Relaxed structures: CH on PtS2

In the stack, the two sheets are strained by up to about 3% to share a cell.

The stack (C26H26Pt7S14), relaxed in r2SCAN+rVV10:
73
Lattice="9.2184 0 0 4.6092 7.9833 0 0 0 21.8822" pbc="T T F"
S 3.951 0.76 6.976
S 9.876 1.901 6.977
S 6.585 3.042 6.977
S 3.292 4.182 6.976
S 9.218 5.322 6.978
S 5.926 6.463 6.977
S 11.853 7.603 6.977
Pt 0 0 8.249
Pt 5.927 1.14 8.246
Pt 2.633 2.281 8.244
Pt 8.56 3.421 8.246
Pt 5.268 4.562 8.246
Pt 11.194 5.702 8.246
Pt 7.901 6.843 8.246
S 1.977 0.382 9.513
S 7.901 1.522 9.515
S 4.608 2.66 9.508
S 10.537 3.8 9.513
S 7.242 4.942 9.515
S 3.951 6.081 9.515
S 9.876 7.224 9.514
H 4.21 0.375 12.21
H 6.691 0.989 12.211
H 9.175 1.603 12.211
H 2.438 2.217 12.209
H 4.92 2.831 12.215
H 7.401 3.445 12.21
H 9.882 4.06 12.214
H 3.146 4.673 12.21
H 5.628 5.287 12.21
H 8.111 5.902 12.211
H 10.593 6.515 12.212
H 13.074 7.131 12.212
H 6.337 7.743 12.214
C 4.21 0.375 13.317
C 6.692 0.989 13.318
C 9.175 1.603 13.318
C 2.438 2.217 13.317
C 4.92 2.831 13.321
C 7.401 3.445 13.317
C 9.882 4.06 13.32
C 3.146 4.673 13.317
C 5.628 5.288 13.317
C 8.11 5.902 13.318
C 10.592 6.515 13.319
C 13.074 7.131 13.318
C 6.337 7.743 13.32
C 0.31 0.17 13.776
C 2.792 0.784 13.774
C 5.274 1.398 13.775
C 7.756 2.012 13.774
C 10.238 2.627 13.775
C 3.501 3.24 13.775
C 5.983 3.855 13.775
C 8.464 4.469 13.775
C 10.947 5.083 13.775
C 4.21 5.697 13.774
C 6.692 6.311 13.775
C 9.174 6.925 13.775
C 11.656 7.539 13.775
H 0.31 0.17 14.882
H 2.792 0.784 14.881
H 5.274 1.398 14.882
H 7.756 2.012 14.881
H 10.238 2.626 14.882
H 3.5 3.241 14.882
H 5.983 3.855 14.882
H 8.464 4.469 14.882
H 10.947 5.083 14.882
H 4.21 5.697 14.881
H 6.692 6.311 14.882
H 9.174 6.925 14.881
H 11.656 7.54 14.882
